Relaxed surfaces of AgAl12 (R-3)

Miller indices refer to the conventional cell with roughly a = 10.2 Å, c = 6.9 Å. A slab's termination, or an adsorbate's site, needn't be the most stable one. Unless it was free, the lattice is the bulk crystal's, which may come from another functional.

A (13-41) slab with F added as an adsorbate (4 Ag, 48 Al and 1 F atoms), relaxed in r2SCAN with the first 26 atoms held:
53
Lattice="7.4987 0 0 2.5661 12.0761 0 0 0 21.3505" pbc="T T F"
Ag 7.482 0.016 5.949
Al 4.217 3.742 5.949
Al 3.664 6.492 5.95
Al 4.798 0.963 5.98
Al 2.108 1.866 5.999
Al 6.918 2.811 5.979
Al 1.554 4.644 5.952
Al 6.369 5.581 5.983
Al 8.487 7.445 5.979
Al 5.799 8.382 5.972
Al 3.119 9.291 5.988
Al 7.918 10.245 5.981
Al 5.253 11.159 5.995
Al 1.581 0.336 8.302
Al 6.395 1.246 8.29
Al 3.713 2.166 8.282
Al 1.021 3.118 8.287
Al 5.839 4.019 8.274
Ag 3.15 4.975 8.335
Al 7.947 5.903 8.281
Al 5.262 6.829 8.276
Al 2.594 7.781 8.284
Al 7.426 8.692 8.265
Al 4.709 9.615 8.276
Al 9.553 10.566 8.304
Al 6.835 11.487 8.279
Al 0.544 1.554 10.501
Al 2.023 6.2 10.539
Al 6.867 7.125 10.528
Al 4.194 8.076 10.522
Al 9.01 9.007 10.536
Ag 6.307 9.937 10.508
Al 8.463 11.784 10.542
Al 3.224 0.669 10.556
Al 5.34 2.512 10.569
Al 2.64 3.408 10.55
Al 7.409 4.337 10.567
Al 4.772 5.275 10.605
Al 3.649 10.882 10.551
Al 4.847 0.97 12.827
Ag 7.13 2.59 12.789
Al 1.551 4.664 12.833
Al 3.603 6.589 12.769
Al 8.463 7.49 12.822
Al 3.104 9.328 12.817
Al 2.601 12.022 12.845
Al 2.193 1.837 12.859
Al 4.174 3.744 12.891
Al 6.374 5.676 12.885
Al 5.788 8.411 12.869
Al 7.917 10.266 12.864
Al 5.285 11.154 12.881
F 5.484 4.479 14.035

A (13-41) slab with F added as an adsorbate (4 Ag, 48 Al and 1 F atoms), relaxed in r2SCAN with the first 26 atoms held:
53
Lattice="7.4987 0 0 2.5661 12.0761 0 0 0 21.3505" pbc="T T F"
Ag 7.482 0.016 5.949
Al 4.217 3.742 5.949
Al 3.664 6.492 5.95
Al 4.798 0.963 5.98
Al 2.108 1.866 5.999
Al 6.918 2.811 5.979
Al 1.554 4.644 5.952
Al 6.369 5.581 5.983
Al 8.487 7.445 5.979
Al 5.799 8.382 5.972
Al 3.119 9.291 5.988
Al 7.918 10.245 5.981
Al 5.253 11.159 5.995
Al 1.581 0.336 8.302
Al 6.395 1.246 8.29
Al 3.713 2.166 8.282
Al 1.021 3.118 8.287
Al 5.839 4.019 8.274
Ag 3.15 4.975 8.335
Al 7.947 5.903 8.281
Al 5.262 6.829 8.276
Al 2.594 7.781 8.284
Al 7.426 8.692 8.265
Al 4.709 9.615 8.276
Al 9.553 10.566 8.304
Al 6.835 11.487 8.279
Al 3.198 0.663 10.544
Al 0.52 1.587 10.533
Al 7.427 4.325 10.516
Al 2.051 6.196 10.548
Al 6.864 7.108 10.526
Al 4.201 8.064 10.539
Al 9.014 8.999 10.536
Ag 6.317 9.921 10.493
Al 8.453 11.789 10.543
Al 5.31 2.515 10.573
Al 2.689 3.414 10.596
Al 4.762 5.239 10.578
Al 3.631 10.882 10.554
Al 7.496 0.008 12.843
Al 4.787 0.943 12.812
Al 2.106 1.854 12.826
Ag 6.908 2.791 12.835
Al 1.561 4.653 12.817
Al 6.374 5.602 12.797
Al 3.678 6.517 12.816
Al 8.483 7.461 12.808
Al 3.099 9.317 12.82
Al 5.806 8.415 12.857
Al 7.909 10.269 12.864
Al 5.25 11.153 12.865
Al 4.215 3.726 13.274
F 4.301 3.715 14.955

A (13-41) slab (4 Ag and 48 Al atoms), relaxed in r2SCAN with the first 26 atoms held:
52
Lattice="7.4987 0 0 2.5661 12.0761 0 0 0 21.3505" pbc="T T F"
Ag 7.482 0.016 5.949
Al 4.217 3.742 5.949
Al 3.664 6.492 5.95
Al 4.798 0.963 5.98
Al 2.108 1.866 5.999
Al 6.918 2.811 5.979
Al 1.554 4.644 5.952
Al 6.369 5.581 5.983
Al 8.487 7.445 5.979
Al 5.799 8.382 5.972
Al 3.119 9.291 5.988
Al 7.918 10.245 5.981
Al 5.253 11.159 5.995
Al 1.581 0.336 8.302
Al 6.395 1.246 8.29
Al 3.713 2.166 8.282
Al 1.021 3.118 8.287
Al 5.839 4.019 8.274
Ag 3.15 4.975 8.335
Al 7.947 5.903 8.281
Al 5.262 6.829 8.276
Al 2.594 7.781 8.284
Al 7.426 8.692 8.265
Al 4.709 9.615 8.276
Al 9.553 10.566 8.304
Al 6.835 11.487 8.279
Al 0.513 1.58 10.539
Al 5.325 2.487 10.529
Al 7.421 4.332 10.525
Al 4.769 5.285 10.55
Al 6.875 7.118 10.536
Al 4.205 8.072 10.545
Al 9.024 8.999 10.546
Ag 6.324 9.926 10.5
Al 8.455 11.782 10.546
Al 3.198 0.66 10.551
Al 2.64 3.408 10.554
Al 2.046 6.207 10.561
Al 3.632 10.884 10.559
Al 4.8 0.957 12.823
Al 2.114 1.864 12.839
Al 4.227 3.737 12.817
Al 1.568 4.653 12.835
Al 6.362 5.602 12.824
Al 3.687 6.521 12.843
Al 8.494 7.458 12.831
Al 3.105 9.324 12.834
Al 7.495 0.016 12.855
Ag 6.92 2.804 12.865
Al 5.812 8.408 12.866
Al 7.921 10.266 12.872
Al 5.263 11.162 12.874

A (0001) slab with F added as an adsorbate (4 Ag, 48 Al and 1 F atoms), relaxed in r2SCAN with the first 26 atoms held:
53
Lattice="10.1779 0 0 5.0889 8.8143 0 0 0 21.4205" pbc="T T F"
Ag 0 0 5.951
Al 2.734 0.662 6.012
Al 5.481 1.359 6.021
Al 8.238 2.037 6.012
Al 10.972 2.709 6.025
Al 3.525 3.389 6.021
Al 6.261 4.067 6.021
Al 9.016 4.75 6.008
Al 11.734 5.433 6.008
Al 4.295 6.115 6.012
Al 7.038 6.772 6.025
Al 9.784 7.445 6.008
Al 12.523 8.148 6.025
Al 8.616 0.437 8.332
Al 1.159 1.134 8.332
Al 3.904 1.786 8.295
Al 6.679 2.488 8.295
Al 9.38 3.165 8.329
Al 12.132 3.83 8.318
Al 4.684 4.54 8.295
Al 7.429 5.207 8.318
Al 12.924 6.541 8.329
Al 5.492 7.244 8.332
Al 8.229 7.922 8.329
Al 10.973 8.591 8.318
Ag 10.178 5.876 8.379
Ag 5.094 2.924 10.52
Al 4.31 0.247 10.593
Al 7.009 0.906 10.578
Al 9.776 1.573 10.551
Al 2.346 2.265 10.552
Al 7.835 3.606 10.569
Al 10.583 4.276 10.59
Al 3.142 4.98 10.568
Al 5.88 5.646 10.554
Al 8.595 6.326 10.592
Al 11.362 7.026 10.587
Al 14.098 7.682 10.551
Al 6.663 8.363 10.551
Al 12.526 8.143 12.843
Al 2.76 0.655 12.857
Al 8.217 2.041 12.856
Al 10.964 2.698 12.854
Al 3.547 3.347 12.87
Al 6.249 4.031 12.876
Al 9.018 4.761 12.89
Al 11.747 5.403 12.885
Al 4.284 6.101 12.856
Al 7.027 6.745 12.866
Al 9.805 7.434 12.875
Ag 5.115 8.808 12.873
Al 5.485 1.359 13.471
F 5.508 1.215 15.144

A (0001) slab with F added as an adsorbate (4 Ag, 48 Al and 1 F atoms), relaxed in r2SCAN with the first 26 atoms held:
53
Lattice="10.1779 0 0 5.0889 8.8143 0 0 0 21.4205" pbc="T T F"
Ag 0 0 5.951
Al 2.734 0.662 6.012
Al 5.481 1.359 6.021
Al 8.238 2.037 6.012
Al 10.972 2.709 6.025
Al 3.525 3.389 6.021
Al 6.261 4.067 6.021
Al 9.016 4.75 6.008
Al 11.734 5.433 6.008
Al 4.295 6.115 6.012
Al 7.038 6.772 6.025
Al 9.784 7.445 6.008
Al 12.523 8.148 6.025
Al 8.616 0.437 8.332
Al 1.159 1.134 8.332
Al 3.904 1.786 8.295
Al 6.679 2.488 8.295
Al 9.38 3.165 8.329
Al 12.132 3.83 8.318
Al 4.684 4.54 8.295
Al 7.429 5.207 8.318
Al 12.924 6.541 8.329
Al 5.492 7.244 8.332
Al 8.229 7.922 8.329
Al 10.973 8.591 8.318
Ag 10.178 5.876 8.379
Ag 5.1 2.931 10.513
Al 14.07 7.657 10.516
Al 4.297 0.223 10.571
Al 7.043 0.894 10.559
Al 9.799 1.582 10.585
Al 2.34 2.262 10.615
Al 7.85 3.606 10.577
Al 10.582 4.287 10.593
Al 3.134 4.976 10.551
Al 5.894 5.651 10.553
Al 8.59 6.337 10.599
Al 11.344 7.021 10.593
Al 6.663 8.393 10.586
Al 3.617 3.43 12.824
Al 4.282 6.065 12.849
Ag 15.07 8.657 12.78
Al 2.803 0.682 12.949
Al 5.487 1.392 12.912
Al 8.231 2.042 12.862
Al 10.969 2.752 12.94
Al 6.295 4.087 12.883
Al 9.021 4.778 12.903
Al 11.732 5.404 12.894
Al 7.03 6.804 12.86
Al 9.78 7.447 12.916
Al 12.453 8.122 12.877
F 1.58 1.512 14.133

A (0001) slab with F added as an adsorbate (4 Ag, 48 Al and 1 F atoms), relaxed in r2SCAN with the first 26 atoms held:
53
Lattice="10.1779 0 0 5.0889 8.8143 0 0 0 21.4205" pbc="T T F"
Ag 0 0 5.951
Al 2.734 0.662 6.012
Al 5.481 1.359 6.021
Al 8.238 2.037 6.012
Al 10.972 2.709 6.025
Al 3.525 3.389 6.021
Al 6.261 4.067 6.021
Al 9.016 4.75 6.008
Al 11.734 5.433 6.008
Al 4.295 6.115 6.012
Al 7.038 6.772 6.025
Al 9.784 7.445 6.008
Al 12.523 8.148 6.025
Al 8.616 0.437 8.332
Al 1.159 1.134 8.332
Al 3.904 1.786 8.295
Al 6.679 2.488 8.295
Al 9.38 3.165 8.329
Al 12.132 3.83 8.318
Al 4.684 4.54 8.295
Al 7.429 5.207 8.318
Al 12.924 6.541 8.329
Al 5.492 7.244 8.332
Al 8.229 7.922 8.329
Al 10.973 8.591 8.318
Ag 10.178 5.876 8.379
Al 4.286 0.254 10.564
Al 7.035 0.879 10.57
Al 9.78 1.583 10.566
Al 2.333 2.282 10.57
Ag 5.089 2.938 10.556
Al 7.815 3.584 10.564
Al 10.575 4.297 10.624
Al 3.166 4.975 10.564
Al 5.899 5.653 10.57
Al 8.611 6.322 10.624
Al 11.347 7.01 10.624
Al 14.094 7.678 10.566
Al 6.659 8.367 10.566
Ag 0 0 12.94
Al 2.731 0.687 12.893
Al 5.494 1.386 12.941
Al 8.217 2.021 12.893
Al 10.961 2.697 12.874
Al 3.542 3.363 12.941
Al 6.23 4.065 12.941
Al 8.913 4.673 12.856
Al 11.852 5.382 12.856
Al 4.319 6.106 12.893
Al 7.033 6.788 12.874
Al 9.769 7.573 12.856
Al 12.539 8.144 12.874
F 10.178 5.876 13.918

A (0001) slab (4 Ag and 48 Al atoms), relaxed in r2SCAN with the first 26 atoms held:
52
Lattice="10.1779 0 0 5.0889 8.8143 0 0 0 21.4205" pbc="T T F"
Ag 0 0 5.951
Al 2.734 0.662 6.012
Al 5.481 1.359 6.021
Al 8.238 2.037 6.012
Al 10.972 2.709 6.025
Al 3.525 3.389 6.021
Al 6.261 4.067 6.021
Al 9.016 4.75 6.008
Al 11.734 5.433 6.008
Al 4.295 6.115 6.012
Al 7.038 6.772 6.025
Al 9.784 7.445 6.008
Al 12.523 8.148 6.025
Al 8.616 0.437 8.332
Al 1.159 1.134 8.332
Al 3.904 1.786 8.295
Al 6.679 2.488 8.295
Al 9.38 3.165 8.329
Al 12.132 3.83 8.318
Al 4.684 4.54 8.295
Al 7.429 5.207 8.318
Al 12.924 6.541 8.329
Al 5.492 7.244 8.332
Al 8.229 7.922 8.329
Al 10.973 8.591 8.318
Ag 10.178 5.876 8.379
Ag 5.089 2.937 10.545
Al 4.295 0.224 10.574
Al 7.038 0.895 10.562
Al 9.778 1.581 10.555
Al 2.345 2.272 10.562
Al 7.837 3.608 10.574
Al 10.581 4.283 10.599
Al 3.135 4.983 10.574
Al 5.884 5.647 10.562
Al 8.596 6.324 10.6
Al 11.357 7.022 10.599
Al 14.097 7.678 10.555
Al 6.658 8.37 10.555
Ag 0.001 0.001 12.894
Al 2.748 0.667 12.87
Al 5.483 1.369 12.916
Al 8.226 2.047 12.87
Al 10.968 2.706 12.87
Al 3.532 3.382 12.916
Al 6.251 4.064 12.916
Al 9.01 4.76 12.899
Al 11.729 5.424 12.899
Al 4.292 6.101 12.87
Al 7.037 6.778 12.87
Al 9.795 7.447 12.899
Al 12.528 8.146 12.87
